Relaxed structures from a DFT study of the coincidence interface of IrAl(110) with O-terminated α-quartz SiO2(0001)

They can include metastable forms and reference structures, such as a clean host or a free molecule. Learned potentials proposed many of the starting structures, and made any amorphous part.

A slab (Al44Ir44O72Si30), relaxed in r2SCAN with the first 18 atoms held:
190
Lattice="0 8.4671 0 -14.9678 0 0 0 0 30.2683" pbc="T T F"
Si -11.941 1.637 23.102
Si -6.952 1.637 23.102
Si -1.963 1.637 23.102
Si -14.436 5.871 23.102
Si -9.447 5.871 23.102
Si -4.458 5.871 23.102
O -10.46 1.874 23.741
O -5.471 1.874 23.741
O -0.482 1.874 23.741
O -12.955 6.107 23.741
O -7.966 6.107 23.741
O -2.976 6.107 23.741
O -12.955 1.139 24.268
O -7.966 1.139 24.268
O -2.976 1.139 24.268
O -10.46 5.372 24.268
O -5.471 5.372 24.268
O -0.482 5.372 24.268
Al -0.395 2.17 5.644
Al -12.351 6.406 5.643
Al -0.39 6.406 5.647
Al -12.327 2.175 5.664
Al -9.365 2.175 5.676
Al -6.385 2.176 5.693
Al -3.411 2.173 5.662
Al -9.352 6.413 5.665
Al -6.385 6.41 5.677
Al -3.41 6.403 5.661
Ir -13.851 0.056 5.826
Ir -1.894 0.052 5.828
Ir -13.861 4.287 5.834
Ir -10.863 4.286 5.844
Ir -1.894 4.287 5.844
Ir -10.859 0.057 5.852
Ir -7.869 0.064 5.875
Ir -4.89 0.057 5.867
Ir -7.869 4.287 5.856
Ir -4.882 4.289 5.868
Al -3.364 0.053 7.841
Al -0.385 0.055 7.832
Al -12.366 0.069 7.864
Al -9.364 0.07 7.888
Al -6.389 0.065 7.896
Ir -13.852 2.173 7.863
Ir -10.849 2.172 7.918
Ir -7.889 2.195 7.936
Ir -4.894 2.17 7.934
Ir -1.891 2.179 7.868
Al -12.347 4.294 7.854
Al -9.397 4.301 7.85
Al -6.365 4.299 7.866
Al -3.392 4.289 7.883
Al -0.387 4.291 7.857
Ir -13.853 6.411 7.865
Ir -10.868 6.426 7.888
Ir -7.886 6.414 7.909
Ir -4.891 6.415 7.92
Ir -1.892 6.39 7.881
Ir -13.846 0.05 9.945
Ir -1.88 0.049 9.911
Al -0.392 2.151 9.905
Ir -13.855 4.3 9.912
Ir -7.897 4.354 9.911
Al -12.34 6.389 9.946
Al -0.387 6.42 9.927
Ir -10.877 0.105 9.976
Ir -7.873 0.079 9.966
Ir -4.814 0.056 9.964
Al -12.375 2.207 9.97
Al -3.354 2.192 9.976
Ir -10.834 4.281 9.953
Ir -4.908 4.3 9.992
Ir -1.863 4.27 9.978
Al -9.434 6.448 10.009
Al -3.403 6.375 9.981
Al -6.454 2.183 10.063
Al -6.373 6.428 10.061
Al -9.326 2.171 10.151
Ir -13.954 2.236 11.926
Ir -1.911 6.404 11.931
Ir -1.793 2.151 12.009
Ir -4.859 2.267 12.001
Ir -10.994 6.318 12.016
Ir -13.833 6.455 11.973
Ir -10.963 2.421 12.118
Ir -8 6.717 12.133
Al -6.002 8.413 12.121
Ir -6.608 4.222 12.164
Al -9.254 4.352 12.163
Ir -4.818 6.194 12.24
Ir -12.522 0.241 12.331
Ir -0.332 4.444 12.3
Ir -3.265 0.089 12.361
Ir -7.782 1.59 12.477
Al -10.012 0.123 12.568
Al -3.203 4.22 12.604
Al -0.489 0.017 12.673
Al -12.624 4.304 12.828
Al -6.785 5.752 14.07
Al -4.127 1.344 14.198
Al -6.463 2.932 14.179
Al -1.065 3.248 14.217
Al -3.598 7.108 14.24
Al -13.38 7.489 14.236
Al -8.079 8.27 14.192
Al -11.097 2.578 14.597
O -2.739 3.932 14.614
O -0.101 8.159 14.562
O -12.476 3.836 14.677
O -9.794 8.363 14.674
O -7.232 4.32 15.17
O -6.997 7.198 15.237
O -4.695 8.416 15.21
O -4.867 2.669 15.263
O -9.611 3.052 15.337
O -2.307 6.881 15.378
O -14.88 2.926 15.463
O -12.187 7.282 15.469
Si -1.18 7.931 15.827
Si -3.741 3.736 15.905
Si -13.625 3.834 15.897
Si -10.92 8.169 15.86
O -11.559 1.268 16.101
Si -8.567 3.959 16.119
O -1.946 0.867 16.214
Si -5.965 8.087 16.187
O -14.194 5.301 16.26
O -4.527 5.06 16.381
O -6.909 0.889 16.502
O -9.288 5.341 16.485
O -2.849 3.112 17.074
O -12.732 3.297 17.138
O -0.261 7.491 17.075
O -10.14 7.672 17.175
O -7.84 3.192 17.332
O -5.369 7.304 17.414
Si -2.169 1.722 17.621
Si -12.077 1.91 17.642
Si -14.586 6.105 17.648
Si -4.698 5.881 17.826
Si -9.597 6.253 17.805
Si -7.179 1.823 17.869
O -0.755 1.921 18.329
O -13.219 1.093 18.411
O -10.706 2.011 18.442
O -3.252 6.081 18.436
O -5.719 1.987 18.488
O -0.744 5.344 18.506
O -13.239 6.312 18.472
O -3.271 1.043 18.568
O -8.182 6.362 18.551
O -5.79 5.175 18.743
O -10.739 5.561 18.675
O -8.245 1.089 18.794
Si -14.559 1.377 19.353
Si -2.058 5.591 19.448
Si -9.667 1.364 19.546
Si -4.582 1.361 19.501
Si -12.135 5.695 19.506
Si -7.147 5.592 19.568
O -12.544 4.235 20.015
O -10.185 8.399 20.03
O -0.027 8.454 20.012
O -7.734 4.187 20.054
O -2.482 4.188 20.085
O -5.081 8.427 20.084
O -14.322 2.491 20.468
O -1.856 6.738 20.534
O -4.322 2.463 20.616
O -9.505 2.417 20.727
O -6.848 6.627 20.737
O -11.988 6.691 20.737
Si -13.443 3.622 21.25
Si -8.553 3.583 21.34
Si -3.429 3.633 21.306
Si -11.01 7.83 21.337
Si -5.959 7.843 21.343
Si -0.939 7.876 21.255
O -1.875 0.584 21.821
O -14.382 4.778 21.845
O -4.379 4.816 21.825
O -11.918 0.556 21.871
O -6.909 0.554 21.857
O -9.464 4.775 21.882
O -12.497 2.984 22.361
O -7.515 2.996 22.393
O -2.501 3.022 22.442
O -9.977 7.242 22.393
O -0.005 7.229 22.371
O -4.969 7.269 22.446

A slab (Al43Ir43O72Si30), relaxed in r2SCAN with the first 18 atoms held:
188
Lattice="0 8.4671 0 -14.9678 0 0 0 0 30.2683" pbc="T T F"
Si -11.941 1.637 23.102
Si -6.952 1.637 23.102
Si -1.963 1.637 23.102
Si -14.436 5.871 23.102
Si -9.447 5.871 23.102
Si -4.458 5.871 23.102
O -10.46 1.874 23.741
O -5.471 1.874 23.741
O -0.482 1.874 23.741
O -12.955 6.107 23.741
O -7.966 6.107 23.741
O -2.976 6.107 23.741
O -12.955 1.139 24.268
O -7.966 1.139 24.268
O -2.976 1.139 24.268
O -10.46 5.372 24.268
O -5.471 5.372 24.268
O -0.482 5.372 24.268
Al -10.287 1.609 5.637
Al -7.266 1.61 5.641
Al -10.291 5.847 5.642
Al -7.258 5.85 5.622
Al -13.277 1.615 5.673
Al -4.25 1.62 5.657
Al -1.285 1.612 5.679
Al -13.284 5.844 5.666
Al -4.257 5.847 5.657
Al -1.276 5.856 5.677
Ir -8.77 3.727 5.811
Ir -5.762 3.731 5.819
Ir -8.768 7.96 5.825
Ir -5.754 7.966 5.848
Ir -14.762 3.729 5.879
Ir -11.785 3.728 5.858
Ir -2.758 3.737 5.86
Ir -14.766 7.968 5.902
Ir -11.798 7.96 5.85
Ir -2.77 7.968 5.879
Al -10.271 3.725 7.843
Al -7.261 3.727 7.815
Ir -8.761 5.835 7.841
Al -10.271 7.961 7.823
Al -7.271 7.968 7.846
Ir -14.765 1.612 7.949
Ir -11.765 1.602 7.892
Ir -8.781 1.621 7.858
Ir -5.762 1.622 7.877
Ir -2.778 1.628 7.918
Al -13.263 3.73 7.891
Al -4.281 3.732 7.859
Al -1.274 3.733 7.892
Ir -11.78 5.849 7.894
Ir -5.766 5.843 7.876
Ir -2.775 5.843 7.913
Ir -14.764 5.853 7.94
Al -13.273 7.962 7.919
Al -4.259 7.97 7.879
Al -1.299 7.969 7.928
Al -7.281 1.592 9.911
Ir -8.721 3.727 9.949
Al -10.236 5.84 9.873
Al -7.28 5.876 9.935
Ir -8.796 7.969 9.901
Ir -5.769 7.974 9.932
Al -13.224 1.626 9.965
Al -10.282 1.606 9.972
Al -4.279 1.612 9.996
Al -1.316 1.599 10.043
Ir -14.772 3.742 10.005
Ir -11.73 3.722 9.962
Ir -5.822 3.736 9.984
Ir -2.783 3.729 9.972
Al -13.289 5.824 10.023
Al -4.275 5.861 9.956
Al -1.3 5.871 10.02
Ir -11.753 7.949 9.976
Ir -2.808 7.984 10.001
Ir -14.754 7.954 10.059
Ir -11.671 5.762 11.927
Ir -8.81 1.516 11.967
Ir -14.673 1.618 11.96
Ir -5.796 1.586 11.975
Ir -8.798 5.947 11.952
Ir -5.802 5.889 11.959
Ir -2.813 5.946 12.042
Ir -2.906 1.531 12.139
Ir -11.719 1.666 12.07
Al -10.122 3.751 12.139
Al -4.275 3.804 12.13
Ir -14.809 5.877 12.13
Al -7.287 7.994 12.099
Ir -7.332 3.698 12.339
Ir -1.261 3.695 12.321
Ir -13.183 7.971 12.26
Al -13.233 3.685 12.619
Al -10.381 7.828 12.684
Al -1.212 8.04 12.731
Al -4.406 7.782 12.84
Al -7.258 5.694 14.004
Al -10.015 1.561 14.107
Al -4.621 1.569 14.115
Al -12.916 5.994 14.057
Al -1.881 5.23 14.259
Al -1.147 2.209 14.378
O -13.056 4.193 14.408
O -1.009 0.283 14.458
O -10.334 8.308 14.497
O -7.554 4.056 14.575
O -4.857 8.323 14.612
O -2.244 3.695 15.151
O -6.915 6.791 15.249
O -14.751 2.476 15.408
O -9.534 2.502 15.412
O -1.958 6.532 15.382
O -12.205 6.7 15.431
O -4.55 2.553 15.477
Si -13.721 3.608 15.845
Si -8.468 3.603 15.881
Si -11.154 7.812 15.883
Si -5.913 7.871 15.857
Si -1.265 7.887 15.889
Si -3.524 3.526 16.214
O -6.749 0.69 16.345
O -11.874 0.684 16.392
O -14.455 4.947 16.384
O -9.267 4.906 16.39
O -4.255 4.918 16.506
O -2.154 0.537 16.647
O -0.013 7.448 16.827
O -12.583 3.106 16.867
O -10.059 7.306 16.936
O -7.459 3.086 17.019
O -5.005 7.336 17.057
O -2.832 2.925 17.516
Si -6.97 1.671 17.646
Si -12.032 1.755 17.612
Si -9.527 5.932 17.631
Si -14.547 6.053 17.593
Si -4.53 5.953 17.745
Si -2.153 1.525 17.957
O -10.602 1.979 18.306
O -13.119 6.214 18.301
O -5.554 1.841 18.386
O -0.653 1.804 18.419
O -8.136 6.197 18.382
O -3.154 6.218 18.501
O -8.127 1.12 18.621
O -10.659 5.37 18.623
O -0.677 5.524 18.635
O -13.1 1.206 18.675
O -5.67 5.381 18.713
O -3.114 0.892 19.053
Si -9.535 1.389 19.403
Si -12.056 5.642 19.409
Si -14.485 1.361 19.499
Si -7.085 5.603 19.478
Si -2.033 5.646 19.524
Si -4.587 1.315 19.594
O -12.56 4.241 20.02
O -7.58 4.18 20.025
O -10.054 8.457 20.004
O -2.487 4.217 20.108
O -14.922 8.412 20.118
O -5.185 8.411 20.144
O -14.38 2.495 20.622
O -9.391 2.455 20.591
O -11.894 6.735 20.568
O -4.436 2.506 20.654
O -6.972 6.638 20.696
O -1.851 6.707 20.701
Si -10.942 7.863 21.246
Si -13.433 3.642 21.27
Si -8.467 3.601 21.271
Si -3.457 3.634 21.295
Si -0.919 7.87 21.325
Si -6.066 7.8 21.36
O -1.866 0.585 21.848
O -14.369 4.816 21.844
O -4.383 4.828 21.838
O -6.992 0.516 21.908
O -11.865 0.562 21.855
O -9.387 4.769 21.874
O -12.482 3.007 22.392
O -7.49 2.994 22.386
O -2.533 3.007 22.438
O -9.993 7.22 22.366
O -5.067 7.237 22.473
O -14.963 7.273 22.482

A slab (Al43Ir43O72Si30), relaxed in r2SCAN with the first 18 atoms held:
188
Lattice="0 8.4671 0 -14.9678 0 0 0 0 30.2683" pbc="T T F"
Si -11.941 1.637 23.102
Si -6.952 1.637 23.102
Si -1.963 1.637 23.102
Si -14.436 5.871 23.102
Si -9.447 5.871 23.102
Si -4.458 5.871 23.102
O -10.46 1.874 23.741
O -5.471 1.874 23.741
O -0.482 1.874 23.741
O -12.955 6.107 23.741
O -7.966 6.107 23.741
O -2.976 6.107 23.741
O -12.955 1.139 24.268
O -7.966 1.139 24.268
O -2.976 1.139 24.268
O -10.46 5.372 24.268
O -5.471 5.372 24.268
O -0.482 5.372 24.268
Al -13.268 1.629 5.722
Al -10.275 1.624 5.699
Al -7.265 1.623 5.699
Al -4.256 1.632 5.712
Al -1.28 1.625 5.727
Al -13.278 5.857 5.723
Al -10.278 5.86 5.704
Al -7.259 5.865 5.679
Al -4.256 5.86 5.713
Al -1.275 5.866 5.728
Ir -14.757 3.742 5.932
Ir -11.777 3.741 5.914
Ir -8.761 3.741 5.877
Ir -5.764 3.746 5.882
Ir -2.759 3.747 5.913
Ir -14.761 7.98 5.948
Ir -11.789 7.973 5.905
Ir -8.764 7.975 5.888
Ir -5.756 7.979 5.908
Ir -2.769 7.98 5.93
Ir -11.759 1.618 7.946
Ir -8.771 1.637 7.929
Ir -5.762 1.634 7.936
Al -13.26 3.746 7.942
Al -10.263 3.741 7.903
Al -7.255 3.741 7.886
Al -4.284 3.746 7.912
Al -1.272 3.748 7.947
Ir -11.776 5.864 7.948
Ir -8.753 5.85 7.91
Ir -5.769 5.859 7.94
Al -10.264 7.977 7.884
Al -7.269 7.983 7.912
Al -4.257 7.98 7.93
Ir -14.761 1.625 7.994
Ir -2.776 1.644 7.969
Ir -14.763 5.868 7.992
Ir -2.775 5.851 7.963
Al -13.268 7.976 7.965
Al -1.294 7.979 7.971
Al -10.236 5.858 9.93
Al -13.223 1.643 10.008
Al -10.275 1.622 10.032
Al -7.266 1.608 10.002
Al -4.283 1.619 10.032
Ir -11.728 3.737 10.016
Ir -8.712 3.743 10.017
Ir -2.794 3.755 10.027
Al -7.264 5.885 10.014
Al -4.281 5.873 10.002
Ir -11.752 7.969 10.026
Ir -8.792 7.986 9.97
Ir -5.764 7.993 9.996
Ir -2.797 7.979 10.033
Al -1.303 1.617 10.072
Ir -5.811 3.735 10.067
Ir -14.768 3.768 10.058
Al -13.289 5.843 10.075
Al -1.304 5.883 10.087
Ir -14.751 7.967 10.106
Ir -8.815 1.544 12.036
Ir -14.665 1.643 12.003
Ir -11.676 5.785 11.977
Ir -5.764 5.927 12.044
Ir -8.796 5.962 12.01
Ir -2.858 1.506 12.065
Ir -5.771 1.598 12.103
Ir -11.724 1.677 12.122
Ir -2.863 5.976 12.097
Al -7.279 8.014 12.141
Al -10.13 3.773 12.187
Al -4.287 3.775 12.246
Ir -14.821 5.883 12.202
Ir -13.19 7.985 12.311
Ir -7.316 3.733 12.402
Ir -1.321 3.685 12.353
Al -13.224 3.705 12.65
Al -10.376 7.85 12.724
Al -1.18 8.057 12.747
Al -4.425 7.932 12.93
Al -7.283 5.728 14.044
Al -10.104 1.594 14.145
Al -12.947 6.013 14.101
Al -1.796 5.242 14.274
Al -1.114 2.26 14.419
O -13.038 4.202 14.443
O -1.074 0.347 14.481
Al -5.545 1.572 14.547
O -10.333 8.322 14.541
O -7.558 4.079 14.634
O -4.885 8.314 14.708
O -2.222 3.721 15.191
O -9.549 2.513 15.449
O -4.593 2.688 15.374
O -1.968 6.556 15.378
O -7.002 6.793 15.357
O -14.728 2.487 15.463
O -12.213 6.709 15.474
Si -13.706 3.634 15.876
Si -8.517 3.644 15.907
Si -11.17 7.83 15.912
Si -5.916 7.803 15.907
Si -1.293 7.913 15.9
O -6.601 0.857 16.153
Si -3.55 3.567 16.189
O -11.893 0.713 16.394
O -9.314 4.938 16.417
O -14.458 4.975 16.387
O -4.249 4.976 16.53
O -2.197 0.516 16.695
O -0.024 7.475 16.82
O -12.571 3.145 16.906
O -7.474 3.127 17.029
O -10.079 7.342 16.983
O -5.115 7.352 17.193
O -2.926 2.901 17.496
Si -6.977 1.716 17.623
Si -12.053 1.771 17.627
Si -14.568 6.082 17.596
Si -9.556 5.961 17.667
Si -4.554 5.948 17.809
Si -2.194 1.538 17.97
O -10.618 1.968 18.32
O -13.15 6.235 18.325
O -5.573 1.814 18.369
O -0.698 1.849 18.428
O -8.15 6.2 18.402
O -8.151 1.062 18.499
O -10.686 5.382 18.645
O -0.717 5.542 18.614
O -3.19 6.255 18.559
O -13.14 1.221 18.667
O -5.691 5.33 18.744
O -3.134 0.905 19.086
Si -9.531 1.351 19.374
Si -12.088 5.649 19.427
Si -14.525 1.375 19.495
Si -7.106 5.592 19.501
Si -2.048 5.647 19.542
Si -4.611 1.311 19.61
O -12.589 4.242 20.02
O -7.605 4.166 20.023
O -10.043 8.421 19.981
O -2.513 4.207 20.088
O -14.965 8.416 20.092
O -5.22 8.407 20.139
O -9.34 2.403 20.564
O -14.4 2.488 20.635
O -4.483 2.519 20.649
O -11.913 6.739 20.585
O -6.984 6.625 20.715
O -1.843 6.68 20.736
Si -10.939 7.859 21.244
Si -13.45 3.636 21.278
Si -8.477 3.582 21.277
Si -3.476 3.631 21.29
Si -0.919 7.865 21.331
Si -6.078 7.794 21.373
O -11.844 0.573 21.843
O -14.383 4.811 21.848
O -4.388 4.832 21.833
O -7.003 0.514 21.909
O -1.871 0.574 21.856
O -9.403 4.746 21.879
O -12.485 3.005 22.387
O -7.488 2.994 22.387
O -2.542 2.994 22.416
O -9.981 7.215 22.351
O -5.062 7.24 22.469
O -14.936 7.28 22.469

A slab (Al43Ir43O72Si30), relaxed in r2SCAN with the first 18 atoms held:
188
Lattice="0 8.4671 0 -14.9678 0 0 0 0 30.2683" pbc="T T F"
Si -11.941 1.637 23.102
Si -6.952 1.637 23.102
Si -1.963 1.637 23.102
Si -14.436 5.871 23.102
Si -9.447 5.871 23.102
Si -4.458 5.871 23.102
O -10.46 1.874 23.741
O -5.471 1.874 23.741
O -0.482 1.874 23.741
O -12.955 6.107 23.741
O -7.966 6.107 23.741
O -2.976 6.107 23.741
O -12.955 1.139 24.268
O -7.966 1.139 24.268
O -2.976 1.139 24.268
O -10.46 5.372 24.268
O -5.471 5.372 24.268
O -0.482 5.372 24.268
Al -13.056 1.679 5.742
Al -10.08 1.669 5.717
Al -7.079 1.672 5.704
Al -4.056 1.679 5.71
Al -1.066 1.672 5.729
Al -13.068 5.906 5.741
Al -10.084 5.911 5.723
Al -7.07 5.912 5.687
Al -4.058 5.91 5.71
Al -1.06 5.918 5.731
Ir -14.548 3.792 5.943
Ir -11.571 3.791 5.936
Ir -8.575 3.789 5.887
Ir -5.565 3.793 5.871
Ir -2.552 3.797 5.902
Ir -11.586 8.023 5.931
Ir -8.569 8.022 5.905
Ir -5.564 8.028 5.91
Ir -2.565 8.029 5.926
Ir -14.549 8.029 5.959
Ir -8.572 1.676 7.945
Ir -5.565 1.681 7.932
Al -10.066 3.788 7.926
Al -7.06 3.788 7.872
Al -4.074 3.795 7.89
Al -1.067 3.798 7.944
Ir -8.555 5.903 7.928
Ir -5.57 5.908 7.931
Al -10.063 8.025 7.915
Al -7.072 8.03 7.927
Al -4.061 8.029 7.927
Ir -14.556 1.674 8.005
Ir -11.553 1.667 7.975
Ir -2.572 1.692 7.959
Al -13.057 3.794 7.962
Ir -14.558 5.918 8.005
Ir -11.571 5.913 7.978
Ir -2.572 5.902 7.952
Al -13.062 8.025 7.989
Al -1.09 8.028 7.969
Al -13.029 1.692 10.029
Al -7.061 1.655 10.014
Al -4.089 1.661 10.013
Ir -11.533 3.783 10.041
Ir -8.518 3.784 9.989
Ir -5.587 3.794 10.007
Ir -2.59 3.805 10.011
Al -10.028 5.904 9.968
Al -7.063 5.927 10.025
Al -4.082 5.929 9.987
Ir -8.585 8.029 10.012
Ir -5.567 8.032 10.004
Ir -2.591 8.03 10.022
Al -10.052 1.67 10.071
Al -1.107 1.671 10.072
Ir -14.571 3.815 10.072
Al -13.085 5.892 10.095
Al -1.115 5.929 10.082
Ir -14.556 8.018 10.118
Ir -11.548 8.02 10.06
Ir -2.686 1.55 12.05
Ir -14.487 1.697 12.017
Ir -11.482 5.831 12.009
Ir -8.569 5.955 12.049
Ir -5.534 5.991 12.043
Ir -8.568 1.616 12.102
Ir -5.584 1.604 12.07
Ir -11.518 1.711 12.134
Ir -2.695 6.05 12.091
Al -9.932 3.809 12.199
Al -4.069 3.807 12.215
Ir -14.639 5.923 12.181
Al -7.093 8.025 12.207
Ir -6.99 3.775 12.331
Ir -13.022 8.031 12.325
Ir -1.155 3.743 12.365
Al -13.041 3.742 12.654
Al -1.007 8.098 12.738
Al -10.166 7.882 12.753
Al -4.213 8.04 13.049
Al -7.123 5.59 14.121
Al -12.807 6.041 14.1
Al -9.961 1.649 14.166
Al -1.756 5.255 14.291
Al -1.082 2.301 14.428
O -0.968 0.38 14.468
O -12.932 4.238 14.455
Al -6.166 2.455 14.569
O -10.209 8.38 14.574
O -4.694 8.302 14.706
O -7.249 3.978 15.058
O -2.232 3.744 15.186
O -6.917 6.92 15.2
O -4.658 2.816 15.284
O -1.891 6.59 15.368
O -14.684 2.55 15.454
O -9.486 2.603 15.481
O -12.118 6.759 15.48
Si -5.84 7.974 15.773
Si -13.651 3.685 15.871
Si -11.1 7.901 15.917
Si -1.238 7.959 15.883
O -6.647 1.01 16.094
Si -3.596 3.627 16.149
Si -8.504 3.675 16.135
O -11.861 0.774 16.368
O -14.411 5.031 16.36
O -9.275 5.032 16.449
O -4.246 5.065 16.494
O -2.151 0.579 16.644
O -14.954 7.529 16.828
O -12.536 3.194 16.924
O -10.054 7.426 17.038
O -5.203 7.452 17.154
O -7.639 3.098 17.356
O -3.004 2.913 17.451
Si -12.038 1.802 17.626
Si -14.575 6.116 17.585
Si -7.011 1.647 17.687
Si -9.562 6.038 17.718
Si -4.598 6.059 17.754
Si -2.205 1.587 17.929
O -10.597 1.956 18.329
O -5.589 1.757 18.388
O -0.715 1.916 18.411
O -13.183 6.25 18.362
O -8.152 0.906 18.54
O -0.774 5.569 18.542
O -8.174 6.235 18.477
O -3.238 6.336 18.536
O -13.153 1.251 18.638
O -10.713 5.42 18.641
O -5.711 5.386 18.69
O -3.116 0.919 19.049
Si -9.523 1.312 19.387
Si -12.11 5.654 19.443
Si -14.543 1.405 19.466
Si -7.087 5.615 19.521
Si -2.093 5.691 19.492
Si -4.586 1.301 19.609
O -12.587 4.232 20.017
O -2.544 4.247 20.05
O -10.083 8.408 20.002
O -7.554 4.188 20.064
O -0.016 8.443 20.059
O -5.149 8.394 20.175
O -9.292 2.397 20.542
O -14.405 2.491 20.629
O -4.468 2.527 20.63
O -11.939 6.72 20.622
O -6.947 6.638 20.739
O -1.845 6.698 20.701
Si -13.451 3.631 21.278
Si -8.46 3.588 21.28
Si -3.468 3.645 21.269
Si -10.966 7.847 21.267
Si -0.917 7.873 21.308
Si -6.047 7.808 21.39
O -4.386 4.837 21.83
O -6.984 0.532 21.895
O -11.867 0.566 21.854
O -1.868 0.569 21.86
O -9.403 4.747 21.874
O -14.38 4.805 21.853
O -12.483 3.003 22.385
O -7.497 3.001 22.411
O -2.529 2.993 22.387
O -9.992 7.216 22.366
O -14.931 7.271 22.438
O -5.056 7.256 22.508

A slab (Al44Ir44O72Si30), relaxed in r2SCAN with the first 18 atoms held:
190
Lattice="0 8.4671 0 -14.9678 0 0 0 0 30.2683" pbc="T T F"
Si -11.941 1.637 23.102
Si -6.952 1.637 23.102
Si -1.963 1.637 23.102
Si -14.436 5.871 23.102
Si -9.447 5.871 23.102
Si -4.458 5.871 23.102
O -10.46 1.874 23.741
O -5.471 1.874 23.741
O -0.482 1.874 23.741
O -12.955 6.107 23.741
O -7.966 6.107 23.741
O -2.976 6.107 23.741
O -12.955 1.139 24.268
O -7.966 1.139 24.268
O -2.976 1.139 24.268
O -10.46 5.372 24.268
O -5.471 5.372 24.268
O -0.482 5.372 24.268
Al -12.272 1.998 5.619
Al -9.289 1.995 5.62
Al -6.319 1.996 5.636
Al -3.329 1.995 5.619
Al -0.32 1.993 5.603
Al -12.281 6.225 5.592
Al -9.29 6.233 5.612
Al -6.322 6.228 5.607
Al -3.328 6.222 5.602
Al -0.312 6.226 5.589
Ir -13.792 4.109 5.799
Ir -10.791 4.109 5.805
Ir -7.801 4.111 5.812
Ir -4.812 4.109 5.802
Ir -1.812 4.112 5.795
Ir -13.798 8.345 5.778
Ir -10.793 8.348 5.791
Ir -7.794 8.348 5.817
Ir -4.817 8.343 5.803
Ir -1.818 8.341 5.782
Ir -13.79 1.996 7.836
Ir -1.815 1.994 7.829
Al -12.28 4.112 7.822
Al -9.311 4.119 7.823
Al -6.294 4.108 7.814
Al -3.315 4.101 7.818
Al -0.316 4.103 7.826
Ir -13.779 6.223 7.824
Ir -10.797 6.237 7.841
Ir -4.826 6.231 7.839
Ir -1.811 6.214 7.822
Al -3.296 8.343 7.789
Al -0.319 8.345 7.808
Al -12.32 8.353 7.777
Al -9.284 8.354 7.811
Al -6.316 8.354 7.84
Ir -10.775 1.997 7.853
Ir -7.812 2.011 7.887
Ir -4.819 1.986 7.865
Ir -7.812 6.229 7.869
Ir -10.827 8.367 9.84
Al -12.28 2.034 9.899
Al -3.296 2.005 9.927
Al -0.344 1.952 9.921
Ir -13.805 4.097 9.914
Ir -10.761 4.101 9.919
Ir -7.79 4.129 9.921
Ir -4.829 4.098 9.905
Ir -1.797 4.078 9.932
Al -12.279 6.191 9.927
Al -3.328 6.196 9.857
Al -0.293 6.248 9.862
Ir -13.75 8.334 9.918
Ir -4.762 8.347 9.895
Ir -1.833 8.34 9.892
Ir -7.827 8.372 9.936
Al -6.346 1.988 10.018
Al -9.342 6.239 9.956
Al -6.322 6.251 9.968
Al -9.273 2.008 10.072
Ir -1.844 6.162 11.832
Ir -13.821 1.997 11.91
Ir -4.739 6.124 11.941
Ir -1.797 1.966 12.033
Ir -4.756 2.055 11.976
Ir -10.876 6.097 11.979
Ir -13.774 6.289 11.957
Ir -10.905 2.268 12.102
Ir -7.917 6.508 12.085
Al -5.992 8.292 12.079
Al -9.714 8.428 12.08
Ir -12.279 0.035 12.215
Al -9.094 4.129 12.156
Ir -6.368 4.157 12.201
Ir -0.259 4.23 12.267
Ir -7.705 1.616 12.368
Ir -3.264 8.282 12.416
Al -3.181 4.038 12.558
Al -0.498 8.259 12.566
Al -12.567 4.154 12.826
Al -0.287 2.465 13.93
Al -2.932 6.377 14.047
Al -6.886 5.635 14.116
Al -13.285 7.399 14.147
Al -8.095 8.221 14.118
Al -6.385 2.852 14.189
Al -3.986 1.148 14.265
O -3.201 4.561 14.407
O -14.958 8.139 14.497
Al -11.039 2.426 14.606
O -12.349 3.778 14.671
O -9.674 8.329 14.831
O -6.946 7.159 15.148
O -4.768 2.649 15.153
O -7.24 4.204 15.195
O -4.694 0.021 15.349
O -9.575 2.959 15.323
O -12.116 7.217 15.399
O -14.589 2.687 15.491
O -2.07 6.773 15.476
Si -3.779 3.84 15.774
Si -1.009 7.904 15.824
Si -13.473 3.767 15.918
Si -10.864 8.088 15.891
O -11.54 1.19 16.119
O -1.821 0.819 16.155
Si -8.579 3.871 16.152
Si -5.968 8.06 16.178
O -14.162 5.181 16.265
O -6.985 0.827 16.495
O -4.648 4.968 16.502
O -9.297 5.261 16.501
O -2.657 3.152 16.699
O -0.03 7.503 17.034
O -12.551 3.309 17.164
O -10.215 7.562 17.266
O -7.891 3.127 17.393
O -5.491 7.243 17.447
Si -2.104 1.795 17.469
Si -14.502 6.064 17.625
Si -12.011 1.87 17.658
Si -9.582 6.165 17.84
Si -7.195 1.75 17.867
Si -4.732 5.875 17.878
O -0.726 1.978 18.263
O -13.201 1.125 18.426
O -3.258 1.21 18.423
O -5.725 1.968 18.443
O -3.249 6.117 18.402
O -13.148 6.227 18.447
O -10.639 1.935 18.451
O -0.724 5.407 18.484
O -8.146 6.305 18.537
O -10.661 5.447 18.77
O -8.197 1.013 18.86
O -5.731 5.162 18.888
Si -14.57 1.405 19.323
Si -4.546 1.402 19.429
Si -2.052 5.631 19.413
Si -12.085 5.633 19.533
Si -9.623 1.314 19.582
Si -7.127 5.599 19.612
O -0.053 0.013 19.973
O -12.538 4.19 20.046
O -7.723 4.205 20.114
O -2.466 4.223 20.055
O -10.166 8.364 20.072
O -4.988 8.459 20.061
O -14.363 2.493 20.472
O -1.862 6.758 20.521
O -4.299 2.495 20.557
O -9.486 2.396 20.744
O -11.984 6.662 20.746
O -6.852 6.702 20.726
Si -0.931 7.885 21.237
Si -13.468 3.605 21.262
Si -3.408 3.649 21.275
Si -5.904 7.884 21.309
Si -8.562 3.58 21.365
Si -11.024 7.811 21.354
O -6.852 0.599 21.829
O -1.866 0.58 21.829
O -4.363 4.814 21.829
O -11.929 0.547 21.876
O -14.394 4.771 21.854
O -9.491 4.768 21.892
O -14.957 7.226 22.345
O -12.523 2.975 22.379
O -7.539 3.007 22.441
O -2.492 3.015 22.413
O -9.996 7.245 22.43
O -4.951 7.271 22.429
